Relaxed structures from a DFT study of interstitial Al in Al3Ni (Pnma)

They can include metastable forms and reference structures, such as a clean host or a free molecule. Learned potentials proposed many of the starting structures, and made any amorphous part.

A periodic cell (96 Al and 32 Ni atoms), relaxed in r2SCAN:
128
Lattice="-13.1669 0 0 -6.5835 -7.3073 -9.5349 6.5835 -7.3073 9.5349" pbc="T T T"
Al -15.336 -6.895 -8.893
Al -8.752 -6.895 -8.893
Al -12.044 -6.895 -7.793
Al -5.46 -6.895 -7.793
Ni -12.311 -9.134 -6.883
Ni -5.727 -9.134 -6.883
Al -16.399 -5.48 -6.751
Al -9.815 -5.48 -6.751
Al -14.29 -7.72 -6.509
Al -7.706 -7.72 -6.509
Al -10.998 -7.72 -5.41
Al -4.415 -7.72 -5.41
Al -13.107 -5.48 -5.168
Al -6.524 -5.48 -5.168
Ni -15.603 -9.134 -5.035
Ni -9.019 -9.134 -5.035
Ni -10.731 -5.481 -4.499
Ni -4.148 -5.481 -4.499
Al -13.227 -9.134 -4.367
Al -6.643 -9.134 -4.367
Al -15.336 -11.373 -4.125
Al -8.752 -11.373 -4.125
Al -15.336 -6.895 -4.125
Al -8.752 -6.895 -4.125
Al -15.336 -4.066 -4.125
Al -8.752 -4.066 -4.125
Al -12.044 -11.373 -3.026
Al -5.46 -11.373 -3.026
Al -12.044 -6.895 -3.026
Al -5.46 -6.895 -3.026
Al -12.044 -4.066 -3.026
Al -5.461 -4.066 -3.026
Al -9.935 -9.134 -2.784
Al -3.352 -9.134 -2.784
Ni -14.023 -5.48 -2.652
Ni -7.439 -5.48 -2.652
Ni -12.311 -9.134 -2.116
Ni -5.728 -9.134 -2.116
Ni -12.311 -1.827 -2.116
Ni -5.728 -1.827 -2.116
Al -9.815 -12.788 -1.983
Al -3.232 -12.788 -1.983
Al -9.815 -5.481 -1.983
Al -3.232 -5.481 -1.983
Al -14.29 -10.548 -1.742
Al -7.706 -10.548 -1.742
Al -14.29 -7.72 -1.742
Al -7.706 -7.72 -1.742
Al -14.29 -3.241 -1.742
Al -7.706 -3.241 -1.742
Al -10.998 -10.548 -0.642
Al -4.415 -10.548 -0.642
Al -10.998 -7.72 -0.642
Al -4.415 -7.72 -0.642
Al -10.998 -3.241 -0.642
Al -4.415 -3.241 -0.642
Al -13.107 -12.788 -0.4
Al -6.524 -12.788 -0.4
Al -13.107 -5.481 -0.4
Al -6.524 -5.481 -0.4
Ni -9.019 -9.134 -0.268
Ni -2.436 -9.134 -0.268
Ni -9.019 -1.827 -0.268
Ni -2.436 -1.827 -0.268
Ni -10.731 -12.788 0.268
Ni -4.148 -12.788 0.268
Ni -10.731 -5.481 0.268
Ni -4.148 -5.481 0.268
Al -6.643 -9.134 0.4
Al -0.06 -9.134 0.4
Al -6.643 -1.827 0.4
Al -0.06 -1.827 0.4
Al -8.752 -11.373 0.642
Al -2.169 -11.373 0.642
Al -8.752 -6.895 0.642
Al -2.169 -6.895 0.642
Al -8.752 -4.066 0.642
Al -2.169 -4.066 0.642
Al -5.46 -11.373 1.742
Al 1.123 -11.373 1.742
Al -5.46 -6.895 1.742
Al 1.123 -6.895 1.742
Al -5.46 -4.066 1.742
Al 1.123 -4.066 1.742
Al -9.935 -9.134 1.983
Al -3.352 -9.134 1.983
Al -9.935 -1.827 1.983
Al -3.352 -1.827 1.983
Ni -7.439 -12.788 2.116
Ni -0.856 -12.788 2.116
Ni -7.439 -5.481 2.116
Ni -0.856 -5.481 2.116
Ni -5.728 -9.134 2.652
Ni 0.856 -9.134 2.652
Al -9.815 -5.481 2.784
Al -3.232 -5.481 2.784
Al -7.706 -10.548 3.026
Al -1.123 -10.548 3.026
Al -7.706 -7.72 3.026
Al -1.123 -7.72 3.026
Al -7.706 -3.241 3.026
Al -1.123 -3.241 3.026
Al -4.415 -10.548 4.125
Al 2.169 -10.548 4.125
Al -4.415 -7.72 4.125
Al 2.169 -7.72 4.125
Al -4.415 -3.241 4.125
Al 2.169 -3.241 4.125
Al -6.524 -5.481 4.367
Al 0.06 -5.481 4.367
Ni -9.019 -9.134 4.499
Ni -2.436 -9.134 4.499
Ni -4.148 -5.481 5.035
Ni 2.436 -5.481 5.035
Al -6.643 -9.134 5.168
Al -0.06 -9.134 5.168
Al -8.752 -6.895 5.409
Al -2.169 -6.895 5.409
Al -5.46 -6.895 6.509
Al 1.123 -6.895 6.509
Al -3.352 -9.134 6.751
Al 3.232 -9.134 6.751
Ni -7.439 -5.481 6.883
Ni -0.856 -5.481 6.883
Al -7.706 -7.72 7.793
Al -1.123 -7.72 7.793
Al -4.415 -7.72 8.893
Al 2.169 -7.72 8.893

A periodic cell (97 Al and 32 Ni atoms), relaxed in r2SCAN:
129
Lattice="-13.1669 0 0 -6.5835 -7.3073 -9.5349 6.5835 -7.3073 9.5349" pbc="T T T"
Al -15.364 -6.881 -8.864
Al -8.747 -6.865 -8.886
Al -12.061 -6.911 -7.805
Al -5.471 -6.884 -7.785
Ni -12.322 -9.142 -6.89
Ni -5.723 -9.126 -6.881
Al -9.834 -5.497 -6.756
Al -16.412 -5.473 -6.748
Al -14.299 -7.736 -6.516
Al -7.711 -7.721 -6.515
Al -4.369 -7.732 -5.47
Al -11.018 -7.738 -5.424
Al -13.128 -5.483 -5.165
Al -6.518 -5.48 -5.174
Ni -15.593 -9.155 -5.058
Ni -9.031 -9.155 -5.058
Ni -10.744 -5.498 -4.487
Ni -4.159 -5.492 -4.495
Al -13.233 -9.172 -4.39
Al -6.636 -9.123 -4.372
Al -8.81 -4.084 -4.203
Al -15.328 -11.377 -4.138
Al -8.753 -11.371 -4.13
Al -15.338 -6.918 -4.122
Al -8.779 -6.934 -4.138
Al -15.365 -4.057 -4.09
Al -5.326 -7.005 -3.061
Al -12.108 -6.937 -3.069
Al -12.05 -11.377 -3.039
Al -5.451 -11.368 -3.033
Al -12.1 -4.043 -3.04
Al -5.247 -3.944 -3.029
Al -9.971 -9.186 -2.806
Al -3.341 -9.171 -2.793
Ni -14.03 -5.486 -2.657
Al -7.403 -5.387 -2.409
Ni -5.726 -9.153 -2.107
Ni -12.328 -9.149 -2.124
Ni -12.337 -1.82 -2.094
Ni -5.714 -1.768 -2.116
Al -9.82 -12.796 -1.986
Al -3.232 -12.783 -1.983
Al -10.02 -5.501 -2.043
Al -3.195 -5.529 -1.965
Al -7.873 -2.878 -2.026
Al -7.77 -7.868 -1.768
Al -14.295 -10.553 -1.733
Al -7.706 -10.579 -1.713
Al -14.302 -7.728 -1.728
Al -14.313 -3.236 -1.727
Ni -6.272 -3.985 -0.797
Al -11.034 -7.729 -0.669
Al -10.96 -3.229 -0.656
Al -4.155 -3.17 -0.689
Al -11.026 -10.567 -0.643
Al -4.419 -10.554 -0.63
Al -4.362 -7.762 -0.618
Al -13.109 -12.772 -0.399
Al -6.525 -12.754 -0.381
Al -13.078 -5.483 -0.421
Ni -9.06 -9.181 -0.26
Ni -9.057 -1.76 -0.289
Ni -2.426 -9.142 -0.245
Ni -2.372 -1.781 -0.211
Al -6.504 -6.127 -0.094
Ni -10.747 -12.781 0.277
Ni -4.151 -12.78 0.284
Ni -10.698 -5.465 0.256
Ni -4.131 -5.484 0.261
Al -6.655 -9.112 0.443
Al -0.055 -9.127 0.41
Al -8.541 -4.117 0.428
Al -6.642 -1.836 0.361
Al -0.028 -1.83 0.404
Al -8.769 -11.389 0.658
Al -2.174 -11.373 0.652
Al -8.867 -6.964 0.696
Al -2.157 -6.892 0.66
Al -2.1 -4.073 0.664
Al -5.531 -4.061 1.615
Al 1.115 -11.37 1.745
Al 1.151 -6.892 1.73
Al 1.13 -4.057 1.72
Al -5.469 -11.379 1.756
Al -9.926 -1.895 1.944
Al -9.937 -9.174 1.987
Al -3.344 -9.13 2.007
Al -5.302 -6.897 1.956
Al -3.36 -1.849 1.99
Ni -7.445 -12.795 2.132
Ni -0.861 -12.783 2.118
Ni -0.824 -5.489 2.114
Ni -7.446 -5.549 2.153
Ni -5.714 -9.155 2.686
Ni 0.857 -9.134 2.667
Al -9.804 -5.399 2.752
Al -3.179 -5.44 2.804
Al -7.713 -10.565 3.045
Al -1.122 -10.542 3.017
Al -7.695 -7.755 3.021
Al -1.107 -7.716 3.029
Al -7.713 -3.269 2.986
Al -1.096 -3.241 3.033
Al -4.437 -10.561 4.131
Al 2.2 -10.55 4.088
Al 2.201 -7.696 4.099
Al -4.443 -3.267 4.088
Al 2.167 -3.241 4.118
Al -4.393 -7.76 4.215
Al -6.515 -5.487 4.369
Al 0.083 -5.468 4.36
Ni -9.01 -9.133 4.491
Ni -2.422 -9.131 4.518
Ni -4.143 -5.484 5.025
Ni 2.448 -5.474 5.024
Al -0.004 -9.114 5.134
Al -6.654 -9.128 5.183
Al -8.738 -6.882 5.392
Al -2.131 -6.866 5.396
Al -5.484 -6.875 6.522
Al 1.134 -6.872 6.497
Al -3.469 -8.99 6.711
Al 3.248 -9.049 6.713
Ni -7.446 -5.474 6.883
Ni -0.845 -5.456 6.875
Al -7.711 -7.698 7.805
Al -1.114 -7.596 7.843
Al -4.456 -7.693 8.917
Al 2.19 -7.691 8.896

A periodic cell (97 Al and 32 Ni atoms), relaxed in r2SCAN:
129
Lattice="-13.1669 0 0 -6.5835 -7.3073 -9.5349 6.5835 -7.3073 9.5349" pbc="T T T"
Al -15.333 -6.856 -8.886
Al -8.78 -6.884 -8.88
Al -12.043 -6.889 -7.784
Al -5.445 -6.888 -7.772
Ni -12.303 -9.127 -6.869
Ni -5.72 -9.127 -6.858
Al -16.4 -5.483 -6.752
Al -9.815 -5.482 -6.753
Al -14.289 -7.721 -6.515
Al -7.706 -7.726 -6.521
Al -10.985 -7.725 -5.413
Al -4.408 -7.721 -5.395
Al -13.075 -5.531 -5.22
Al -6.527 -5.473 -5.168
Ni -9.018 -9.142 -5.057
Ni -15.595 -9.134 -5.026
Ni -10.723 -5.499 -4.51
Ni -4.145 -5.491 -4.491
Al -13.215 -9.11 -4.359
Al -6.654 -9.149 -4.383
Al -8.73 -6.906 -4.152
Al -15.311 -4.164 -4.227
Al -15.316 -11.378 -4.114
Al -8.744 -11.365 -4.134
Al -15.311 -6.88 -4.136
Al -8.773 -4.049 -4.109
Al -12.042 -4.04 -3.178
Al -12.039 -11.369 -3.024
Al -5.479 -11.377 -3.026
Al -12.077 -6.887 -3.017
Al -5.489 -6.898 -3.039
Al -5.482 -4.065 -3.023
Al -3.413 -9.195 -2.813
Al -9.947 -9.146 -2.816
Ni -7.443 -5.478 -2.666
Ni -14.005 -5.428 -2.472
Ni -12.325 -9.124 -2.101
Ni -5.753 -9.134 -2.126
Al -1.425 -3.008 -2.059
Ni -5.78 -1.821 -2.103
Al -9.824 -12.81 -1.993
Al -3.242 -12.8 -1.986
Al -9.809 -5.557 -2.044
Al -3.266 -5.477 -2.009
Ni -12.323 -1.909 -2.049
Al -14.45 -7.84 -1.864
Al -14.286 -10.577 -1.715
Al -7.723 -10.541 -1.742
Al -7.727 -7.711 -1.733
Al -7.738 -3.241 -1.723
Al -10.559 -3.197 -0.862
Al -10.899 -7.76 -0.658
Al -4.446 -7.723 -0.678
Al -12.823 -4.074 -0.705
Al -4.407 -3.227 -0.666
Al -11.003 -10.553 -0.645
Al -4.446 -10.562 -0.645
Al -13.105 -12.788 -0.379
Al -6.526 -12.768 -0.404
Al -6.531 -5.478 -0.412
Ni -2.48 -9.177 -0.271
Ni -2.481 -1.782 -0.281
Ni -9.01 -9.138 -0.248
Al -13.134 -6.396 -0.236
Ni -8.934 -1.768 -0.182
Ni -10.788 -5.432 0.191
Ni -10.734 -12.785 0.271
Ni -4.159 -12.784 0.272
Ni -4.156 -5.468 0.254
Al -6.641 -9.127 0.398
Al -0.072 -9.119 0.417
Al -6.604 -1.819 0.412
Al -2.118 -4.096 0.529
Al -0.113 -1.755 0.454
Al -8.758 -11.367 0.648
Al -2.183 -11.388 0.646
Al -2.324 -6.956 0.709
Al -8.765 -6.874 0.669
Al -8.696 -4.062 0.711
Al -5.461 -11.368 1.734
Al 1.131 -11.373 1.75
Al -5.448 -6.892 1.729
Al -5.457 -4.054 1.728
Al 1.177 -4.053 1.781
Al 1.294 -6.895 1.905
Al -3.348 -9.17 1.985
Al -9.924 -9.141 2.003
Al -3.35 -1.856 1.97
Al -9.927 -1.83 2.018
Ni -7.437 -12.778 2.104
Ni -0.851 -12.79 2.115
Ni -7.421 -5.488 2.133
Ni -0.831 -5.525 2.076
Ni -5.724 -9.128 2.649
Ni 0.876 -9.151 2.682
Al -3.212 -5.416 2.781
Al -9.749 -5.454 2.854
Al -1.12 -10.56 3.024
Al -7.689 -10.541 3.017
Al -7.7 -7.728 3.033
Al -1.094 -7.736 3.004
Al -1.126 -3.258 2.985
Al -7.674 -3.237 3.062
Al -4.386 -10.553 4.078
Al 2.175 -10.562 4.142
Al -4.397 -7.696 4.102
Al -4.421 -3.24 4.129
Al 2.202 -7.759 4.198
Al 2.176 -3.232 4.156
Al 0.07 -5.467 4.341
Al -6.499 -5.479 4.372
Ni -2.427 -9.129 4.465
Ni -8.986 -9.157 4.552
Ni -4.137 -5.473 5.035
Ni 2.437 -5.483 5.048
Al -6.578 -9.113 5.145
Al -0.069 -9.146 5.166
Al -8.713 -6.877 5.403
Al -2.135 -6.872 5.369
Al -5.45 -6.911 6.514
Al 1.081 -6.877 6.511
Al -3.381 -8.99 6.633
Al 3.075 -8.987 6.694
Ni -7.422 -5.486 6.892
Ni -0.869 -5.467 6.883
Al -7.701 -7.671 7.823
Al -1.144 -7.693 7.798
Al -4.404 -7.735 8.916
Al 2.126 -7.698 8.908

A periodic cell (97 Al and 32 Ni atoms), relaxed in r2SCAN:
129
Lattice="-13.1669 0 0 -6.5835 -7.3073 -9.5349 6.5835 -7.3073 9.5349" pbc="T T T"
Al -15.309 -6.923 -8.882
Al -8.759 -6.901 -8.898
Al -12.046 -6.902 -7.808
Al -5.447 -6.917 -7.786
Ni -12.3 -9.133 -6.895
Ni -5.721 -9.133 -6.879
Al -9.81 -5.488 -6.76
Al -16.389 -5.512 -6.734
Al -14.275 -7.73 -6.493
Al -7.701 -7.711 -6.52
Al -10.99 -7.708 -5.439
Al -4.404 -7.73 -5.399
Al -13.109 -5.47 -5.178
Al -6.509 -5.499 -5.184
Ni -9.013 -9.133 -5.093
Ni -15.591 -9.133 -5.014
Ni -10.729 -5.45 -4.526
Ni -4.138 -5.498 -4.487
Al -13.198 -9.133 -4.357
Al -6.657 -9.133 -4.386
Al -8.728 -4.053 -4.165
Al -15.314 -11.354 -4.103
Al -8.764 -11.384 -4.119
Al -15.314 -6.912 -4.103
Al -8.764 -6.882 -4.12
Al -15.341 -4.077 -4.103
Al -12.091 -11.379 -3.128
Al -12.092 -6.888 -3.128
Al -5.496 -11.363 -3.043
Al -5.497 -6.904 -3.043
Al -12.076 -4.056 -3.037
Al -5.452 -4.069 -3.033
Al -9.908 -9.133 -2.92
Al -3.388 -9.133 -2.782
Ni -7.431 -5.46 -2.679
Ni -14.028 -5.501 -2.631
Ni -12.191 -9.133 -2.083
Ni -5.806 -9.133 -2.121
Al -9.784 -5.22 -2.05
Ni -12.334 -1.826 -2.116
Ni -5.718 -1.826 -2.123
Al -3.246 -12.762 -1.988
Al -3.246 -5.504 -1.989
Al -7.764 -10.573 -1.715
Al -14.224 -10.508 -1.69
Al -14.224 -7.758 -1.691
Al -7.764 -7.694 -1.715
Al -14.302 -3.248 -1.736
Al -7.685 -3.23 -1.748
Al -10.678 -10.893 -1.035
Al -10.679 -7.373 -1.034
Al -4.522 -10.57 -0.658
Al -4.522 -7.697 -0.658
Al -4.416 -3.24 -0.652
Al -11.013 -3.2 -0.63
Al -13.1 -12.818 -0.393
Al -6.547 -12.775 -0.407
Ni -2.616 -9.133 -0.387
Al -6.548 -5.491 -0.407
Al -13.1 -5.449 -0.393
Ni -9.006 -1.826 -0.273
Ni -2.442 -1.826 -0.275
Ni -9.123 -9.133 -0.208
Ni -10.694 -12.861 0.264
Ni -4.167 -12.791 0.26
Ni -4.167 -5.475 0.26
Ni -10.695 -5.406 0.264
Al -11.545 -9.134 0.372
Al -6.704 -9.133 0.42
Al -6.638 -1.826 0.397
Al -0.082 -1.826 0.412
Al -2.233 -11.406 0.615
Al -2.234 -6.86 0.615
Al -2.176 -4.059 0.636
Al -8.741 -11.377 0.724
Al -8.741 -6.889 0.724
Al -8.726 -4.037 0.652
Al -0.764 -9.133 0.856
Al -5.462 -11.379 1.742
Al 1.176 -11.428 1.713
Al -5.463 -6.888 1.742
Al 1.176 -6.839 1.712
Al -5.463 -4.057 1.726
Al 1.136 -4.043 1.749
Al -3.368 -9.133 1.979
Al -9.924 -1.826 1.989
Al -3.343 -1.826 1.973
Ni -7.427 -12.81 2.128
Ni -0.842 -12.789 2.088
Ni -7.428 -5.457 2.129
Ni -0.842 -5.477 2.087
Al -9.733 -9.133 2.184
Ni -5.725 -9.133 2.646
Ni 0.873 -9.133 2.605
Al -3.227 -5.471 2.774
Al -9.806 -5.448 2.801
Al -7.692 -3.229 3.042
Al -1.118 -3.248 3.015
Al -7.646 -10.583 3.089
Al -1.125 -10.598 3.068
Al -7.645 -7.683 3.089
Al -1.125 -7.669 3.068
Al 2.152 -10.573 4.136
Al -4.419 -10.539 4.121
Al -4.419 -7.728 4.121
Al 2.152 -7.693 4.136
Al -4.406 -3.252 4.096
Al 2.18 -3.23 4.135
Al -6.526 -5.489 4.357
Al 0.074 -5.461 4.35
Ni -9.018 -9.133 4.515
Ni -2.439 -9.133 4.511
Ni -4.145 -5.509 5.009
Ni 2.445 -5.462 5.048
Al -6.646 -9.133 5.192
Al -0.059 -9.133 5.177
Al -8.758 -6.882 5.432
Al -2.144 -6.906 5.37
Al -5.492 -6.903 6.498
Al 1.132 -6.89 6.502
Al -3.36 -9.133 6.754
Al 3.239 -9.133 6.758
Ni -7.444 -5.458 6.904
Ni -0.848 -5.5 6.856
Al -3.2 -5.74 7.484
Al -7.718 -7.711 7.799
Al -1.101 -7.729 7.787
Al -4.43 -7.76 8.905
Al 2.167 -7.719 8.883

A periodic cell (97 Al and 32 Ni atoms), relaxed in r2SCAN:
129
Lattice="-13.1669 0 0 -6.5835 -7.3073 -9.5349 6.5835 -7.3073 9.5349" pbc="T T T"
Al -15.322 -6.901 -8.897
Al -8.648 -6.867 -8.944
Al -12.091 -6.888 -7.797
Al -5.439 -6.902 -7.831
Al -9.956 -8.59 -7.456
Ni -12.324 -9.135 -6.87
Ni -5.69 -9.138 -6.927
Al -9.797 -5.561 -6.752
Al -16.402 -5.486 -6.772
Al -14.298 -7.724 -6.503
Al -7.612 -7.702 -6.488
Al -4.401 -7.728 -5.439
Al -11.078 -7.74 -5.287
Al -13.087 -5.466 -5.193
Al -6.52 -5.47 -5.185
Ni -15.608 -9.141 -5.034
Ni -9.006 -9.115 -5.043
Ni -10.733 -5.493 -4.489
Ni -4.148 -5.498 -4.513
Al -13.241 -9.162 -4.358
Al -6.633 -9.139 -4.344
Al -15.342 -4.118 -4.198
Al -15.356 -11.382 -4.119
Al -8.734 -11.374 -4.127
Al -15.289 -6.9 -4.141
Al -8.745 -6.896 -4.135
Al -8.738 -4.074 -4.128
Al -5.514 -6.944 -3.078
Al -5.494 -4.063 -3.073
Al -12.026 -11.359 -3.041
Al -5.454 -11.392 -3.044
Al -12.089 -6.868 -2.997
Al -12.018 -4.072 -3.016
Al -9.923 -9.156 -2.801
Al -3.369 -9.151 -2.8
Ni -7.441 -5.494 -2.664
Ni -14.084 -5.408 -2.505
Ni -5.729 -9.168 -2.114
Ni -12.301 -9.132 -2.126
Al -3.396 -5.603 -2.128
Al -14.284 -2.972 -2.076
Ni -12.263 -1.798 -2.144
Ni -5.728 -1.825 -2.118
Al -9.799 -12.782 -1.991
Al -3.225 -12.819 -1.982
Al -9.804 -5.487 -1.985
Al -14.336 -7.767 -1.775
Al -14.284 -10.561 -1.739
Al -7.7 -10.57 -1.746
Al -7.71 -7.74 -1.748
Al -7.692 -3.259 -1.741
Al -4.405 -10.585 -0.656
Al -4.429 -7.744 -0.66
Al -10.944 -3.251 -0.657
Al -4.436 -3.283 -0.72
Al -10.989 -10.549 -0.65
Al -10.918 -7.754 -0.647
Al -12.805 -5.763 -0.487
Al -13.079 -12.761 -0.421
Al -6.505 -12.79 -0.411
Al -6.488 -5.537 -0.447
Ni -8.994 -9.156 -0.268
Ni -2.444 -9.164 -0.277
Al -1.816 -4.561 -0.303
Ni -8.991 -1.83 -0.281
Ni -2.422 -1.956 -0.208
Ni -10.72 -12.787 0.254
Ni -4.127 -12.816 0.272
Ni -10.624 -5.503 0.308
Ni -4.09 -5.478 0.253
Al -0.025 -1.874 0.339
Al -6.62 -9.156 0.397
Al -0.047 -9.098 0.386
Al -6.626 -1.829 0.389
Al -8.742 -11.388 0.632
Al -8.685 -4.067 0.646
Al -2.167 -11.38 0.657
Al -2.172 -7.016 0.677
Al -8.689 -6.93 0.653
Al -3.038 -3.668 1.578
Al -5.438 -11.394 1.737
Al 1.14 -11.362 1.729
Al -5.44 -6.932 1.737
Al -5.607 -4.092 1.681
Al 1.128 -4.079 1.668
Al 1.153 -6.885 1.788
Al -9.919 -9.147 1.98
Al -3.344 -9.15 2.004
Ni -0.927 -5.416 2
Al -9.912 -1.839 1.962
Ni -7.437 -12.795 2.104
Ni -0.822 -12.773 2.11
Ni -7.427 -5.517 2.142
Ni 0.869 -9.125 2.645
Ni -5.717 -9.167 2.66
Al -9.798 -5.485 2.782
Al -3.197 -5.786 2.927
Al -7.702 -10.562 3.008
Al -1.104 -10.549 3.022
Al -7.688 -7.745 3.034
Al -1.09 -7.716 3.036
Al -7.729 -3.253 3.049
Al -0.987 -3.224 3.096
Al -4.354 -3.282 4.036
Al -4.39 -10.583 4.115
Al 2.171 -10.553 4.109
Al 2.18 -7.735 4.136
Al 2.162 -3.259 4.092
Al -4.443 -7.777 4.187
Al 0.046 -5.494 4.331
Al -6.505 -5.476 4.379
Ni -2.422 -9.152 4.492
Ni -9 -9.15 4.511
Ni 2.429 -5.492 5.016
Al -6.604 -9.144 5.123
Ni -4.137 -5.495 5.082
Al -0.049 -9.142 5.164
Al -8.743 -6.888 5.397
Al -2.148 -6.913 5.419
Al -5.455 -6.877 6.528
Al 1.126 -6.897 6.505
Al -3.315 -9.142 6.744
Al 3.171 -9.071 6.703
Ni -7.431 -5.472 6.865
Ni -0.842 -5.492 6.884
Al -7.709 -7.673 7.811
Al -1.108 -7.72 7.794
Al -4.383 -7.725 8.883
Al 2.206 -7.747 8.907

A periodic cell (97 Al and 32 Ni atoms), relaxed in r2SCAN:
129
Lattice="-13.1669 0 0 -6.5835 -7.3073 -9.5349 6.5835 -7.3073 9.5349" pbc="T T T"
Al -15.366 -6.87 -8.92
Al -8.777 -6.891 -8.896
Al -12.052 -6.896 -7.807
Al -5.451 -6.943 -7.825
Ni -12.318 -9.124 -6.898
Ni -5.73 -9.144 -6.878
Al -9.845 -5.474 -6.757
Al -16.331 -5.545 -6.717
Al -14.286 -7.719 -6.518
Al -7.705 -7.739 -6.541
Al -11.013 -7.703 -5.432
Al -4.418 -7.728 -5.411
Al -13.111 -5.474 -5.178
Ni -9.024 -9.121 -5.095
Al -6.556 -5.472 -5.137
Ni -15.589 -9.124 -5.03
Ni -10.738 -5.464 -4.505
Ni -4.16 -5.466 -4.524
Al -6.655 -9.139 -4.393
Al -13.206 -9.122 -4.345
Al -8.718 -6.839 -4.201
Al -15.322 -11.357 -4.106
Al -15.341 -6.881 -4.15
Al -15.331 -4.063 -4.122
Al -8.77 -4.033 -4.129
Al -8.806 -11.334 -4.05
Al -12.172 -11.393 -3.109
Al -5.432 -11.363 -3.063
Al -12.071 -6.9 -3.049
Al -5.472 -6.871 -3.047
Al -12.057 -4.067 -3.035
Al -5.458 -4.054 -3.021
Al -9.963 -8.83 -2.94
Al -3.362 -9.132 -2.796
Ni -14.03 -5.491 -2.658
Ni -7.443 -5.449 -2.673
Ni -5.733 -9.1 -2.155
Ni -12.339 -1.843 -2.123
Ni -5.724 -1.821 -2.118
Al -3.248 -12.777 -1.976
Ni -12.233 -9.2 -2.013
Al -9.816 -5.467 -2.017
Al -3.241 -5.469 -1.994
Al -14.313 -7.731 -1.802
Al -7.72 -7.684 -1.751
Al -7.723 -3.223 -1.75
Al -14.288 -10.537 -1.681
Al -7.553 -10.524 -1.694
Al -14.301 -3.254 -1.743
Al -10.122 -10.947 -1.59
Al -4.475 -10.55 -0.659
Al -4.471 -7.686 -0.667
Al -10.988 -7.6 -0.69
Al -10.994 -3.236 -0.67
Al -4.419 -3.228 -0.645
Al -6.534 -12.787 -0.402
Al -13.135 -12.742 -0.353
Al -13.114 -5.518 -0.399
Al -6.54 -5.46 -0.41
Ni -9.07 -9.137 -0.267
Ni -2.536 -9.113 -0.322
Ni -9.034 -1.801 -0.285
Ni -2.441 -1.829 -0.267
Ni -10.737 -12.66 0.195
Ni -4.169 -12.786 0.267
Al -11.343 -10.055 0.291
Ni -10.717 -5.452 0.264
Ni -4.166 -5.46 0.254
Al -6.672 -9.079 0.433
Al -0.082 -1.856 0.407
Al -6.655 -1.826 0.398
Al -0.354 -8.853 0.473
Al -2.216 -11.365 0.643
Al -8.732 -6.872 0.647
Al -2.242 -6.862 0.633
Al -2.172 -4.067 0.637
Al -8.755 -4.032 0.643
Al -8.724 -11.333 0.707
Al -5.468 -11.357 1.727
Al -5.45 -6.876 1.734
Al 1.123 -4.056 1.726
Al -5.46 -4.046 1.733
Al 1.175 -6.849 1.762
Al -3.356 -9.129 1.971
Al -9.936 -1.797 1.969
Al -3.361 -1.834 1.978
Ni -7.432 -12.791 2.105
Ni -0.897 -12.818 2.131
Al 1.124 -11.644 2.062
Al -9.763 -9.013 2.115
Ni -0.86 -5.484 2.113
Ni -7.431 -5.448 2.101
Ni 0.924 -9.208 2.492
Ni -5.719 -9.122 2.65
Al -9.791 -5.465 2.787
Al -3.238 -5.46 2.787
Al -1.142 -10.544 3.003
Al -1.071 -7.748 2.984
Al -1.134 -3.257 3.028
Al -7.707 -3.225 3.031
Al -7.666 -10.553 3.06
Al -7.646 -7.672 3.064
Al -4.423 -10.542 4.114
Al -4.415 -7.72 4.121
Al 2.129 -7.716 4.128
Al -4.426 -3.242 4.114
Al 2.195 -3.234 4.105
Al 2.182 -10.498 4.185
Al -6.527 -5.477 4.33
Al 0.081 -5.454 4.345
Ni -9.012 -9.117 4.5
Ni -2.428 -9.124 4.475
Ni -4.154 -5.502 5.03
Ni 2.447 -5.475 5.021
Al -0.073 -9.15 5.179
Al -6.64 -9.146 5.172
Al -2.082 -6.877 5.273
Al -8.76 -6.888 5.426
Al -5.548 -6.915 6.475
Al 1.137 -6.892 6.489
Al -3.364 -9.055 6.738
Al 3.242 -9.13 6.759
Ni -7.47 -5.478 6.913
Ni -0.836 -5.481 6.857
Al -3.204 -6.026 7.442
Al -7.721 -7.714 7.818
Al -1.069 -7.728 7.784
Al -4.512 -7.75 8.931
Al 2.162 -7.715 8.884
